Relaxed structures: amorphous SiO2/HfO2 with an oxide layer of 75% Dy and 25% In

Each slab has the added oxide between SiO2 below and HfO2 above. Learned potentials melted, quenched and relaxed it. DFT then relaxed only its middle, for up to 12 steps.

A slab (Dy6Hf24In2O108Si24), relaxed in r2SCAN:
164
Lattice="10.5 0 0 0 10.5 0 0 0 29" pbc="T T F"
O 3.003 5.303 5.137
O 2.218 7.992 5.17
O 0.328 6.162 5.37
O 0.389 10.054 5.407
O 3.007 0.001 5.7
O 3.948 2.685 5.691
Si 1.937 6.441 5.675
O 8.006 0.011 5.828
O 5.602 4.932 5.917
O 9.13 8.247 5.896
Si 1.809 9.397 5.932
Si 4.059 4.326 5.983
O 8.254 5.712 6.135
Si 9.542 6.713 6.248
Si 9.46 9.825 6.191
Si 3.913 1.186 6.409
O 5.473 0.71 6.565
Si 6.841 5.403 6.914
Si 6.946 0.243 7.071
O 2.064 6.485 7.3
O 3.537 4.511 7.464
O 1.465 8.93 7.495
O 6.519 6.773 7.738
O 9.767 10.467 7.681
O 10.076 6.903 7.775
O 3.166 1.264 7.855
O 6.835 9.361 7.941
O 7.665 1.368 8.023
O 7.048 4.171 7.97
Si 1.074 7.456 8.136
Si 9.141 1.09 8.697
Si 6.793 7.977 8.797
O 10.055 2.446 8.933
Si 3.477 4.143 8.999
Si 3.728 0.748 9.338
O 2.034 3.4 9.269
O 4.906 3.377 9.317
O 3.515 9.654 9.405
Si 6.482 3.892 9.49
Si 0.494 3.458 9.736
O 0.092 5.042 9.733
O 1.161 7.424 9.723
O 8.066 7.664 9.726
O 5.34 0.907 9.752
O 5.472 7.985 9.773
O 3.419 5.473 9.912
O 9.096 0.373 10.136
O 7.692 3.086 10.288
O 6.249 5.137 10.502
O 2.937 1.431 10.592
Si 4.29 8.781 10.558
Si 0.511 6.288 10.68
O 10.427 3.089 11.244
Si 5.705 0.669 11.349
Si 8.31 7.579 11.337
O 3.16 7.983 11.359
Si 8.761 3.425 11.505
Si 3.21 5.346 11.513
O 9.847 7.021 11.505
Si 8.739 0.062 11.698
O 5.024 9.736 11.668
O 7.223 0.71 11.829
O 1.668 5.9 11.812
O 3.15 3.768 11.882
Si 3.349 2.155 12.015
Si 6.087 5.653 12.03
O 8.403 9.021 11.968
O 8.638 4.893 12.101
O 7.019 6.972 12.114
O 4.935 1.816 12.227
O 4.476 5.999 12.286
O 9.967 0.375 12.661
O 8.608 2.579 12.86
In 1.887 8.178 12.893
O 2.398 1.637 13.183
O 6.294 4.732 13.34
Dy 0.255 2.182 13.495
Hf 8.242 4.285 14.13
O 2.718 9.365 14.305
O 0.917 7.318 14.444
O 10.138 4.205 14.928
O 7.498 2.808 15.203
O 7.908 5.956 15.185
O 4.475 1.966 15.276
Dy 5.524 5.765 15.255
Dy 2.664 0.711 15.361
Hf 6.317 1.338 15.467
O 0.837 1.78 15.485
O 3.778 4.549 15.525
O 6.745 9.912 15.726
Dy 9.987 6.352 15.82
O 4.495 7.581 15.763
In 2.364 8.05 15.92
Hf 4.249 3.318 16.892
Hf 5.538 8.889 16.874
O 4.021 10.132 16.886
Dy 0.554 3.289 16.956
O 5.827 4.614 17.119
O 1.794 6.516 17.125
O 1.438 9.72 17.112
O 5.995 1.819 17.327
O 9.859 7.812 17.469
O 2.723 1.835 17.674
O 9.683 1.691 17.79
O 9.724 5.046 17.764
O 6.292 7.237 17.972
O 2.812 4.323 18.198
Dy 9.984 9.97 18.252
Hf 2.816 10.083 18.572
O 3.401 8.224 18.748
O 6.135 9.806 18.715
Hf 2.689 6.321 18.86
Hf 6.171 4.845 19.013
Hf 9.639 6.609 19.022
Hf 6.149 1.435 19.239
O 4.841 3.174 19.233
O 7.455 3.275 19.313
O 0.773 3.108 19.445
Hf 9.295 2.529 19.494
Hf 2.735 2.697 19.48
O 8.613 8.527 19.479
Hf 6.753 8.146 19.623
O 1.097 0.144 19.678
O 4.198 0.727 19.783
O 8.096 0.801 19.809
O 4.545 5.794 19.796
O 7.792 5.962 19.792
O 0.944 6.095 19.802
O 2.7 1.852 21.442
O 6.197 1.853 21.439
O 9.698 1.854 21.439
O 2.7 7.1 21.426
O 6.204 7.103 21.425
O 9.707 7.1 21.423
O 2.703 4.57 21.625
O 6.202 4.574 21.618
O 9.702 4.573 21.623
O 2.701 9.825 21.63
O 6.2 9.827 21.634
O 9.703 9.827 21.627
Hf 0.952 0.441 21.921
Hf 4.451 0.442 21.926
Hf 7.952 0.442 21.923
Hf 0.953 5.688 21.906
Hf 4.452 5.689 21.904
Hf 7.952 5.691 21.904
Hf 2.702 3.105 23.024
Hf 6.201 3.109 23.019
Hf 9.7 3.106 23.021
Hf 2.701 8.349 23.014
Hf 9.704 8.349 23.011
Hf 6.202 8.351 23.015
O 0.947 1.807 23.396
O 4.453 1.81 23.399
O 7.949 1.812 23.395
O 0.952 4.25 23.439
O 4.453 4.254 23.44
O 7.949 4.256 23.438
O 0.951 7.052 23.382
O 4.455 7.057 23.377
O 7.954 7.058 23.377
O 0.952 9.494 23.443
O 4.448 9.498 23.448
O 7.955 9.498 23.444

A slab (Dy6Hf24In2O108Si24), relaxed in r2SCAN:
164
Lattice="10.5 0 0 0 10.5 0 0 0 29" pbc="T T F"
O 0.218 3.483 5.347
O 7.656 1.917 5.42
O 2.867 2.865 5.385
O 5.545 3.432 5.351
O 0.972 0.906 5.483
O 0.403 8.743 5.54
O 8.999 10.304 5.54
O 10.279 6.094 5.657
O 8.203 4.44 5.756
Si 1.363 2.436 5.874
Si 7.058 3.302 5.968
Si 9.795 4.607 6.107
O 2.228 7.192 6.07
Si 0.024 10.211 6.061
Si 4.264 2.882 6.231
Si 7.805 0.562 6.285
Si 0.621 7.326 6.28
O 6.435 10.212 6.281
O 4.045 9.175 6.53
O 4.459 1.349 6.76
Si 3.308 7.849 7.079
Si 5.028 10.358 7.063
O 4.31 6.599 7.368
O 1.403 2.57 7.495
O 6.815 3.069 7.539
O 4.238 3.925 7.488
O 10.083 4.404 7.719
O 0.079 10.281 7.699
O 8.265 0.832 7.83
O 2.075 5.135 7.9
O 0.199 7.421 7.865
Si 3.682 5.298 8.122
Si 1.043 3.939 8.295
O 2.537 8.238 8.467
O 5.268 10.115 8.642
O 6.515 5.278 8.721
Si 9.358 0.05 8.751
Si 6.527 3.671 8.998
Si 1.131 7.746 9.133
O 8.111 9.476 9.322
O 5.122 3.103 9.623
O 6.077 7.74 9.587
Si 6.463 9.329 9.575
O 4.186 5.691 9.657
O 0.991 3.655 9.833
Si 5.776 6.182 9.853
O 9.98 0.821 10.028
O 0.917 8.995 10.142
O 0.851 6.529 10.178
O 7.527 3.462 10.286
O 4.184 1.245 11.08
Si 4.462 2.814 11.078
O 6.071 9.873 11.061
O 6.392 5.644 11.281
O 3.442 9.297 11.28
O 3.025 3.474 11.44
Si 1.418 3.643 11.371
Si 1.848 9.156 11.487
Si 10.435 0.96 11.602
Si 6.949 4.132 11.691
Si 4.63 10.33 11.668
Si 0.655 6.559 11.819
O 1.193 0.016 12.032
O 0.483 2.46 11.97
O 5.576 3.335 12.148
O 1.027 5.002 12.146
O 1.721 7.736 12.325
O 9.179 0.644 12.559
O 9.795 6.952 12.581
O 8.041 4.009 12.87
O 4.728 10.468 13.26
In 8.695 2.124 13.956
Dy 8.912 8.854 14.052
O 6.614 1.689 14.222
Dy 9.083 5.571 14.319
O 7.528 7.082 14.336
Si 5.739 0.31 14.486
O 0.76 9.348 14.53
O 6.73 9.561 14.624
O 1.101 5.496 14.745
O 1.544 1.9 14.809
O 9.192 0.41 15.222
O 9.824 3.491 15.169
Dy 1.629 7.503 15.282
Hf 1.642 3.767 15.476
O 9.759 7.412 15.577
Hf 0.742 0.394 15.704
Dy 5.823 3.081 15.725
Dy 6.046 7.74 15.714
O 4.822 0.65 15.778
O 3.651 3.813 15.786
O 7.543 4.506 15.883
O 3.769 7.504 15.915
O 7.527 2.132 17.067
Hf 8.919 3.706 17.096
O 7.676 8.771 17.089
O 2.088 10.445 17.112
In 8.585 0.31 17.222
O 10.202 1.885 17.369
O 10.216 9.423 17.449
O 1.455 3.997 17.476
O 5.341 5.878 17.493
O 1.531 7.402 17.532
Hf 9.305 7.587 17.531
O 5.197 9.054 17.523
O 9.73 5.565 17.593
Hf 4.007 0.362 17.731
O 5.123 2.256 17.658
Hf 3.739 7.401 17.949
Dy 3.692 3.925 18.016
O 2.824 1.927 18.648
O 7.697 3.959 18.824
Hf 0.918 5.648 18.907
O 2.898 5.769 18.906
O 3.108 9.114 18.896
Hf 1.157 9.187 18.93
Hf 0.926 2.162 18.986
Hf 6.556 2.158 19.048
O 7.752 7.225 18.976
Hf 6.552 9.033 19.03
O 7.641 0.316 19.064
Hf 6.511 5.623 19.116
O 5.179 0.39 19.488
O 10.491 7.472 19.476
O 0.236 0.388 19.591
O 0.056 3.893 19.59
O 5.266 3.926 19.615
O 5.217 7.402 19.584
O 1.18 2.154 21.202
O 6.429 2.153 21.2
O 1.182 5.654 21.203
O 6.431 5.655 21.203
O 1.181 9.153 21.202
O 6.431 9.153 21.203
O 3.902 2.151 21.397
O 9.153 2.151 21.396
O 3.902 5.65 21.397
O 9.153 5.65 21.398
O 3.903 9.149 21.398
O 9.152 9.15 21.398
Hf 5.016 0.4 21.685
Hf 10.266 0.401 21.685
Hf 5.016 3.9 21.685
Hf 10.268 3.9 21.686
Hf 5.017 7.4 21.687
Hf 10.267 7.401 21.686
Hf 2.43 2.149 22.786
Hf 7.68 2.149 22.786
Hf 2.43 5.649 22.788
Hf 7.681 5.649 22.787
Hf 2.431 9.147 22.787
Hf 7.681 9.148 22.786
O 1.135 0.402 23.159
O 3.576 0.399 23.208
O 6.384 0.404 23.159
O 8.826 0.398 23.208
O 1.134 3.903 23.16
O 3.576 3.899 23.211
O 6.385 3.903 23.158
O 8.826 3.899 23.21
O 1.134 7.404 23.162
O 3.575 7.396 23.21
O 6.384 7.403 23.161
O 8.825 7.398 23.21

A slab (Dy6Hf24In2O108Si24), relaxed in r2SCAN:
164
Lattice="10.5 0 0 0 10.5 0 0 0 29" pbc="T T F"
O 1.528 5.65 5.223
O 10.086 7.745 5.323
O 2.357 2.89 5.425
O 7.409 8.107 5.411
O 4.692 8.739 5.364
O 2.846 0.21 5.472
O 0.362 1.265 5.498
O 3.949 4.829 5.848
O 2.122 8.178 5.843
Si 0.961 7.053 5.905
O 8.904 10.155 5.892
Si 1.901 1.433 5.986
Si 2.369 4.428 5.978
Si 8.849 8.543 6.044
O 8.444 2.309 6.124
O 6.804 4.389 6.137
Si 3.306 9.261 6.071
Si 5.981 8.136 6.174
Si 9.491 1.085 6.344
Si 5.364 5.053 6.618
O 5.612 6.641 6.658
Si 8.04 3.655 6.947
O 9.398 4.539 7.199
O 1.598 4.3 7.434
O 0.579 6.617 7.422
O 6.166 9.104 7.482
O 1.927 1.31 7.619
O 8.875 8.168 7.618
O 3.611 9.394 7.67
O 9.86 1.13 7.931
Si 0.256 5.11 7.937
O 5.057 4.369 8.049
O 7.438 3.297 8.424
Si 4.966 9.235 8.561
Si 0.757 1.27 8.736
Si 9.699 8.914 9.04
O 0.502 9.967 9.03
O 4.83 7.668 9.068
Si 6.224 4.101 9.174
O 0.17 5.04 9.522
O 6.673 5.649 9.614
O 10.07 7.574 9.831
O 0.953 2.138 10.031
O 5.003 9.996 10.04
Si 5.521 6.666 10.122
O 8.622 9.609 10.122
O 5.715 3.212 10.369
Si 0.128 6.268 10.582
O 4.363 5.734 10.735
O 1.615 6.694 11.075
O 5.938 7.744 11.298
Dy 5.686 1.479 11.505
Si 4.854 8.958 11.459
Si 0.68 1.831 11.632
Si 8.796 10.375 11.561
O 10.275 0.512 11.677
O 7.666 0.974 11.769
O 9.756 5.846 11.844
O 3.338 8.501 11.773
O 3.31 3.768 11.99
Si 4.111 5.153 12.207
O 2.135 1.453 12.286
O 0.108 3.121 12.349
Si 2.294 7.369 12.37
O 5.309 9.995 12.567
O 8.772 9.358 12.921
Si 3.029 2.567 13.039
O 3.181 6.177 13.045
O 5.462 5.021 13.105
O 4.485 1.947 13.396
Dy 9.326 7.118 13.436
O 1.248 7.811 13.52
In 0.403 4.015 14.112
O 7.691 6.032 14.164
Si 6.126 6.001 14.257
O 5.392 7.505 14.278
O 2.413 3.214 14.425
Si 8.872 9.83 14.564
Dy 5.263 10.221 14.725
O 9.499 0.784 14.848
O 10.488 5.868 15.006
O 9.753 8.603 15.18
O 7.381 9.966 15.163
O 6.186 1.774 15.389
O 9.463 3.404 15.435
In 4.278 2.595 15.605
O 3.425 0.707 15.651
O 5.611 5.473 15.734
Hf 1.111 7.529 15.714
Hf 8.11 1.96 15.799
O 2.814 8.698 15.794
O 2.684 6.147 15.857
Hf 4.333 7.274 15.968
O 5.181 9.015 16.775
Dy 9.486 4.929 17.049
O 7.601 3.57 17.218
Hf 2.778 10.201 17.282
O 4.429 3.608 17.373
O 0.781 8.814 17.412
O 8.179 0.954 17.558
O 0.792 6.29 17.581
O 1.095 0.843 17.688
O 7.81 6.18 17.704
O 4.535 6.36 17.822
O 4.542 0.755 17.916
Hf 6.169 4.921 17.861
Dy 2.683 5.073 17.861
O 8.106 8.973 17.891
Hf 6.391 10.157 18.05
Hf 9.816 10.095 18.128
O 10.185 3.42 18.55
O 2.936 8.696 18.803
Dy 8.054 2.502 19.227
O 2.642 3.37 19.184
Hf 0.933 7.514 19.229
Hf 1.059 2.126 19.298
Hf 4.428 2.246 19.262
Hf 8.031 7.444 19.278
O 6.039 3.569 19.364
Hf 4.484 7.603 19.417
O 6.116 8.761 19.424
O 9.892 8.783 19.608
O 9.801 0.944 19.718
O 6.341 0.954 19.678
O 6.255 6.21 19.728
O 2.683 6.281 19.738
O 9.719 6.269 19.732
O 2.769 0.93 19.812
O 0.994 2.113 21.405
O 4.495 2.111 21.407
O 7.997 2.114 21.406
O 0.997 7.361 21.404
O 4.496 7.361 21.402
O 7.996 7.364 21.404
O 1 4.835 21.601
O 4.498 4.835 21.601
O 7.998 4.836 21.6
O 1.002 10.086 21.602
O 4.498 10.085 21.602
O 7.998 10.087 21.601
Hf 2.751 0.7 21.892
Hf 6.248 0.7 21.891
Hf 9.75 0.7 21.889
Hf 2.749 5.949 21.889
Hf 9.749 5.95 21.887
Hf 6.248 5.95 21.888
Hf 0.999 3.363 22.99
Hf 4.498 3.364 22.991
Hf 7.999 3.364 22.989
Hf 0.999 8.613 22.989
Hf 4.498 8.612 22.989
Hf 7.997 8.614 22.988
O 2.746 2.072 23.361
O 6.248 2.071 23.361
O 9.749 2.068 23.362
O 2.749 4.513 23.419
O 6.249 4.512 23.416
O 9.749 4.509 23.412
O 2.75 7.321 23.358
O 6.247 7.32 23.359
O 9.747 7.318 23.359
O 2.749 9.762 23.421
O 6.248 9.761 23.417
O 9.749 9.758 23.412

A slab (Dy6Hf24In2O108Si24), relaxed in r2SCAN:
164
Lattice="10.5 0 0 0 10.5 0 0 0 29" pbc="T T F"
O 2.196 9.582 5.119
O 3.457 1.497 5.259
O 4.907 9.695 5.278
O 2.229 6.995 5.404
O 3.56 4.339 5.502
O 10.252 8.343 5.635
Si 3.481 10.419 5.69
Si 1.383 8.343 5.838
O 7.583 8.795 5.889
Si 3.714 2.834 6.188
Si 2.72 5.62 6.168
O 10.402 2.577 6.399
Si 6.082 9.27 6.354
O 9.355 0.16 6.475
O 1.267 4.969 6.489
Si 9.071 9.065 6.546
O 5.261 2.635 6.709
O 6.335 0.138 7.17
Si 0.986 3.529 7.163
O 5.471 8.047 7.218
Si 9.438 1.567 7.255
O 2.467 2.821 7.285
O 3.37 10.364 7.33
O 7.912 2.169 7.408
O 3.667 6.087 7.415
O 1.453 8.596 7.444
Si 6.341 1.71 7.525
O 9.073 8.654 8.134
Si 4.519 7.212 8.227
Si 2.511 9.425 8.348
O 0.241 3.894 8.536
O 10.253 1.353 8.649
O 9.43 6.233 8.875
O 3.45 8.221 8.938
O 5.691 1.786 8.997
Si 9.507 7.836 9.428
O 1.921 10.487 9.389
O 5.431 6.626 9.487
Si 0.345 0.206 9.727
Si 10.172 4.939 9.651
O 10.481 9.088 9.937
O 6.786 10.257 10.266
Si 6.083 1.175 10.436
O 0.872 5.451 10.58
O 3.219 6.161 10.613
O 9.162 4.27 10.74
O 8.633 7.699 10.8
Si 4.753 5.877 10.868
O 5.112 4.318 11.003
Dy 6.602 8.301 10.97
O 0.05 0.952 11.102
O 6.955 2.421 11.054
O 4.79 0.994 11.453
Si 1.911 6.182 11.584
Si 6.194 3.534 11.938
O 1.348 7.616 11.973
O 5.39 6.743 12.065
Si 8.873 4.513 12.352
O 7.227 4.642 12.489
In 9.939 7.808 12.649
Hf 9.681 1.133 12.802
O 7.724 0.673 12.899
O 2.4 5.379 12.904
O 9.482 5.853 12.962
Si 4.711 1.329 13.053
O 6.944 8.571 13.105
O 5.498 2.763 13.2
O 9.173 3.159 13.232
O 9.935 9.673 13.422
O 3.217 1.451 13.6
Si 6.969 10.07 13.798
O 5.378 0.082 13.899
O 0.648 1.456 14.102
In 5.891 6.793 14.196
Si 2.717 5.799 14.476
O 3.783 7.061 14.585
Si 2.102 1.12 14.731
O 3.382 4.454 15.124
O 2.08 10.048 15.159
O 7.674 10.105 15.218
O 6.263 5.105 15.305
O 1.353 6.047 15.28
Dy 7.845 3.104 15.461
O 6.026 8.296 15.693
Dy 10.23 9.989 15.654
Dy 3.916 9.008 15.913
Dy 0.762 4.006 16.031
O 8.933 8.258 16.009
O 9.292 1.522 16.109
O 2.173 2.018 16.067
O 5.822 2.468 16.194
O 9.172 4.576 16.186
Hf 4.885 4.228 16.482
Si 7.409 8.872 16.46
O 4.041 0.129 17.544
Dy 9.302 6.534 17.489
O 7.102 10.163 17.541
O 0.522 0.143 17.72
O 3.59 8.027 17.747
O 3.554 5.213 17.756
O 0.715 5.29 17.808
O 7.422 7.78 17.8
O 0.591 7.91 17.849
O 7.576 2.429 18.015
O 0.539 2.73 17.995
O 3.989 2.652 17.962
Hf 2.276 1.371 18.137
Hf 5.706 1.374 18.099
Hf 9.389 1.461 18.169
Hf 2.191 6.625 18.339
O 5.915 4.639 18.379
O 9.031 5.088 19.229
Hf 7.439 3.884 19.44
Hf 7.363 9.025 19.408
Hf 0.386 9.209 19.38
Hf 4.022 9.221 19.406
O 9.097 10.375 19.356
Hf 3.894 4.034 19.452
Hf 0.4 4.13 19.495
O 2.27 10.396 19.513
O 5.681 10.461 19.578
O 2.271 2.66 19.835
O 5.673 2.651 19.92
O 9.287 2.651 19.919
O 2.183 5.216 19.873
O 2.2 7.9 19.934
O 5.635 7.937 19.93
O 9.218 7.928 19.878
O 0.446 9.072 21.544
O 3.943 9.071 21.544
O 7.445 9.072 21.546
O 0.447 3.824 21.562
O 3.946 3.823 21.564
O 7.448 3.824 21.563
O 0.447 6.546 21.745
O 3.948 6.546 21.747
O 7.447 6.545 21.746
O 0.448 1.301 21.753
O 3.951 1.298 21.753
O 7.45 1.3 21.754
Hf 2.2 2.415 22.049
Hf 5.699 2.415 22.05
Hf 9.198 2.416 22.049
Hf 2.198 7.663 22.029
Hf 5.698 7.663 22.029
Hf 9.198 7.662 22.029
Hf 0.447 5.082 23.142
Hf 3.947 5.083 23.143
Hf 7.447 5.082 23.143
Hf 0.449 10.326 23.132
Hf 3.949 10.324 23.132
Hf 7.449 10.326 23.133
O 2.196 3.79 23.518
O 5.697 3.791 23.517
O 9.196 3.79 23.518
O 2.199 9.037 23.497
O 5.696 9.037 23.496
O 9.201 9.035 23.497
O 2.199 0.976 23.569
O 5.701 0.975 23.571
O 9.199 0.975 23.571
O 2.196 6.232 23.562
O 5.697 6.233 23.564
O 9.197 6.232 23.564

A slab (Dy6Hf24In2O108Si24), relaxed in r2SCAN:
164
Lattice="10.5 0 0 0 10.5 0 0 0 29" pbc="T T F"
O 2.8 1.732 5.114
O 3.78 4.45 5.208
O 2.109 9.531 5.347
O 5.702 6.305 5.463
O 2.849 6.98 5.539
Si 3.501 2.99 5.897
Si 4.111 5.93 5.858
O 8.087 7.658 5.933
Si 2.239 0.499 6.045
O 0.204 7.961 6.245
Si 1.842 8.138 6.188
O 8.111 5.045 6.335
Si 7.133 6.383 6.335
O 4.866 2.257 6.387
O 0.777 1.049 6.472
O 9.102 10.183 6.45
Si 9.228 8.556 6.702
O 8.94 2.442 6.76
Si 9.775 1.052 7.059
O 2.535 3.349 7.161
O 3.264 0.193 7.326
Si 8.142 3.76 7.36
O 4.159 5.885 7.482
O 6.579 3.515 7.638
O 2.259 8.384 7.757
Si 5.511 2.351 7.861
O 6.653 6.576 7.877
O 4.837 8.443 7.891
Si 3.508 9.333 8.22
Si 5.133 6.892 8.325
O 8.918 8.432 8.293
O 6.283 1.079 8.507
O 9.939 0.973 8.679
Si 2.794 3.078 8.73
O 4.367 2.756 8.93
O 8.663 4.085 8.871
O 1.88 1.834 9.225
O 2.317 4.385 9.546
Si 0.375 1.703 9.844
Si 8.943 8.819 9.838
O 3.366 9.602 9.764
Si 6.947 0.716 9.921
O 5.01 6.72 9.926
O 8.172 10.226 9.952
O 0.048 3.262 10.349
Si 7.804 3.744 10.284
O 6.483 4.644 10.269
O 7.528 2.17 10.359
O 10.411 8.697 10.384
Si 1.294 4.279 10.787
O 7.997 7.875 10.781
O 5.808 0.139 10.886
Dy 1.733 9.459 11.041
Si 5.537 5.704 11.089
O 0.528 0.843 11.201
O 0.879 5.81 11.179
O 4.329 5.15 11.927
O 1.97 3.586 12.068
O 8.088 3.785 12.062
O 6.57 6.367 12.201
Si 7.897 7.262 12.235
O 3.024 0.256 12.402
Hf 4.934 0.636 12.503
O 9.307 6.441 12.588
Si 0.473 6.566 12.569
O 5.542 2.562 12.733
O 1.213 8.004 12.8
O 7.707 1.147 12.913
Si 7.139 2.678 12.917
Dy 1.512 1.747 13.168
Dy 3.091 4.844 13.613
O 7.801 8.185 13.599
O 0.812 5.563 13.804
O 10.09 2.448 14.03
O 5.349 9.938 13.963
Dy 9.309 4.558 14.172
O 3.397 7.025 14.389
Hf 8.837 0.993 14.546
O 7.464 3.078 14.525
In 2.303 8.834 14.539
O 2.535 3.031 14.621
O 9.93 9.843 14.846
O 2.07 0.323 14.932
O 7.721 5.842 14.983
Si 7.666 7.428 15.036
O 4.674 4.834 15.48
O 6.305 7.902 15.799
O 7.454 0.305 15.871
Hf 4.535 6.769 15.922
Hf 5.507 10.16 15.881
O 4.897 1.575 15.958
In 6.031 3.381 16.084
O 8.964 7.721 16.071
O 3.905 8.853 16.241
Si 10.092 8.953 16.177
Dy 2.695 1.845 16.315
O 1.122 8.436 16.358
O 9.283 1.769 16.475
O 9.417 4.473 16.677
Si 9.861 3.044 17.248
O 3.135 6.524 17.369
O 0.938 2.974 17.645
O 6.681 4.939 17.582
O 9.627 9.711 17.567
O 6.374 9.985 17.845
O 3.014 0.115 17.931
Hf 7.998 0.705 17.886
Hf 8.502 6.095 17.893
Hf 2.739 8.55 17.966
O 6.719 2.294 18.088
O 3.65 2.849 18.385
O 10.163 6.873 18.551
O 9.223 2.612 18.765
Dy 3.217 4.936 18.851
O 7.716 7.677 18.866
O 4.46 8.066 18.971
Hf 6.697 3.913 19.312
O 1.3 8.949 19.315
Hf 3.442 1.215 19.443
Hf 9.873 8.641 19.352
Hf 6.163 8.856 19.418
O 8.306 5.027 19.711
Hf 0.455 2.925 19.757
O 8.377 10.237 19.783
O 1.368 4.682 19.9
O 5.078 4.919 19.898
O 5.006 0.094 19.993
O 1.501 1.327 20.007
O 3.174 3.709 21.525
O 6.674 3.708 21.527
O 10.173 3.71 21.529
O 3.174 8.957 21.526
O 6.673 8.958 21.527
O 10.172 8.959 21.525
O 3.174 0.985 21.722
O 6.674 0.986 21.724
O 10.174 0.986 21.723
O 3.174 6.236 21.724
O 6.675 6.235 21.723
O 10.175 6.237 21.72
Hf 1.423 5.123 22.011
Hf 4.924 5.123 22.011
Hf 8.424 5.122 22.011
Hf 1.423 10.373 22.008
Hf 4.924 10.372 22.01
Hf 8.423 10.374 22.01
Hf 3.174 2.459 23.109
Hf 6.674 2.46 23.111
Hf 10.174 2.459 23.111
Hf 3.174 7.709 23.11
Hf 6.675 7.708 23.11
Hf 10.174 7.708 23.109
O 1.423 1.312 23.534
O 4.924 1.313 23.535
O 8.424 1.314 23.536
O 1.427 3.753 23.483
O 4.92 3.753 23.484
O 8.421 3.755 23.485
O 1.423 6.562 23.535
O 4.925 6.563 23.535
O 8.426 6.562 23.536
O 1.422 9.003 23.481
O 4.923 9.003 23.484
O 8.422 9.003 23.483

A slab (Dy6Hf24In2O108Si24), relaxed in r2SCAN:
164
Lattice="10.5 0 0 0 10.5 0 0 0 30" pbc="T T F"
O 2.996 5.014 5.405
O 5.246 6.572 5.746
O 5.366 3.873 5.806
Si 4.455 5.193 6.108
O 7.318 8.254 6.341
O 0.257 4.085 6.37
O 7.016 1.911 6.545
Si 1.819 4.564 6.473
O 10.146 8.079 6.695
Si 5.887 7.631 6.831
O 3.101 0.407 6.926
O 2.465 3.141 6.994
Si 5.922 2.995 7.066
O 1.563 6.036 7.136
O 4.772 8.794 7.084
Si 8.675 8.676 7.178
O 8.685 10.321 7.227
O 2.119 8.527 7.513
Si 8.118 1.306 7.579
Si 0.922 7.451 7.575
Si 3.167 1.871 7.674
O 9.255 2.443 7.69
Si 3.418 9.474 7.66
O 4.739 2.2 7.822
Si 10.026 3.853 7.823
O 4.248 5.209 7.766
O 6.521 4.073 8.157
O 9.201 5.213 8.224
O 6.17 6.789 8.204
O 8.483 7.932 8.604
Si 5.619 5.339 8.677
O 7.323 1.287 8.994
O 0.644 3.569 8.977
O 2.486 1.594 9.13
Si 9.276 6.598 9.123
O 0.328 7.123 9.069
O 3.622 9.763 9.262
Si 1.222 2.302 9.853
O 10.424 1.318 10.033
O 5.333 5.217 10.244
Si 6.675 1.319 10.483
O 8.892 6.754 10.707
O 5.542 0.202 10.754
O 5.945 2.724 10.786
O 9.46 9.501 10.839
Si 4.216 9.714 10.78
Si 9.546 0.601 11.191
O 1.889 2.705 11.241
O 8.028 1.142 11.411
Si 5.371 4.084 11.427
O 4.922 8.325 11.395
Si 8.874 8.158 11.569
O 2.929 9.914 11.708
O 3.906 3.997 12.124
O 7.404 8.5 12.15
O 10.462 0.796 12.526
Si 2.903 2.732 12.531
O 6.502 4.555 12.476
Si 5.889 8.283 12.701
O 9.972 8.073 12.83
O 3.894 1.627 13.098
Dy 1.508 9.256 13.09
O 8.39 6.253 13.322
O 1.665 2.832 13.644
Si 6.952 5.597 13.594
O 5.825 6.829 13.573
Si 0.495 1.682 13.861
O 5.362 9.236 13.907
Si 9.314 7.287 14.188
O 1.2 0.355 14.539
O 2.403 7.967 14.543
O 9.764 2.371 14.566
O 10.481 6.525 14.94
O 7.216 4.84 14.977
Dy 4.693 1.073 15.062
O 8.502 8.342 15.054
Hf 4.368 8.022 15.385
O 5.199 3.277 15.715
O 3.686 9.712 16.016
O 3.418 6.297 16.144
Si 6.468 4.131 16.24
Hf 1.486 6.907 16.217
O 3.121 1.857 16.319
Dy 9.732 3.356 16.441
In 1.857 0.168 16.544
O 6.449 0.716 16.462
Dy 7.691 9.52 16.648
Dy 3.289 3.888 16.843
O 0.92 4.966 16.896
O 5.867 8.338 16.857
O 0.803 8.707 16.927
O 0.338 1.629 17.077
O 7.564 3.254 17.054
O 5.967 5.368 17.148
In 5.948 1.669 18.265
O 1.775 6.9 18.55
O 4.817 3.481 18.624
O 1.927 3.381 18.669
O 1.901 10.408 18.688
O 9.847 3.423 18.828
O 9.785 6.825 18.814
O 4.357 6.93 18.812
O 4.66 10.489 18.797
Hf 5.522 8.65 18.864
O 7.317 9.633 18.906
O 9.859 10.382 18.874
Hf 0.703 5.131 19.023
Hf 0.597 8.639 18.991
Hf 0.663 1.649 19.084
Hf 5.722 5.42 19.111
O 6.81 7.188 19.599
O 7.425 1.727 19.791
O 7.403 4.839 20.049
Hf 8.513 10.462 20.295
Dy 3.35 3.316 20.357
Hf 8.574 3.297 20.382
Hf 8.568 6.707 20.367
Hf 3.088 6.934 20.384
Hf 3.29 10.49 20.366
O 1.997 5.249 20.523
O 1.936 8.637 20.516
O 1.988 1.54 20.591
O 9.795 1.6 20.82
O 9.83 5.078 20.83
O 4.6 5.244 20.833
O 9.511 8.591 20.752
O 4.547 8.668 20.79
O 4.581 1.521 20.917
O 3.368 3.352 22.507
O 8.618 3.351 22.499
O 3.38 6.862 22.504
O 8.631 6.862 22.494
O 3.367 10.374 22.509
O 8.618 10.374 22.498
O 0.648 3.357 22.705
O 5.897 3.358 22.703
O 0.658 6.861 22.695
O 5.907 6.862 22.691
O 0.648 10.364 22.704
O 5.896 10.364 22.703
Hf 4.779 1.611 22.994
Hf 10.031 1.61 22.988
Hf 4.792 5.11 22.985
Hf 10.044 5.109 22.981
Hf 4.791 8.612 22.987
Hf 10.044 8.611 22.979
Hf 2.123 3.357 24.094
Hf 7.375 3.357 24.087
Hf 2.129 6.859 24.088
Hf 7.381 6.86 24.079
Hf 2.121 10.362 24.095
Hf 7.375 10.363 24.087
O 8.676 5.109 24.45
O 8.676 8.614 24.448
O 0.974 1.61 24.517
O 3.417 1.613 24.476
O 6.226 1.612 24.516
O 8.668 1.612 24.467
O 0.984 5.114 24.512
O 3.426 5.11 24.458
O 6.236 5.115 24.508
O 0.984 8.607 24.511
O 3.425 8.613 24.459
O 6.237 8.609 24.509
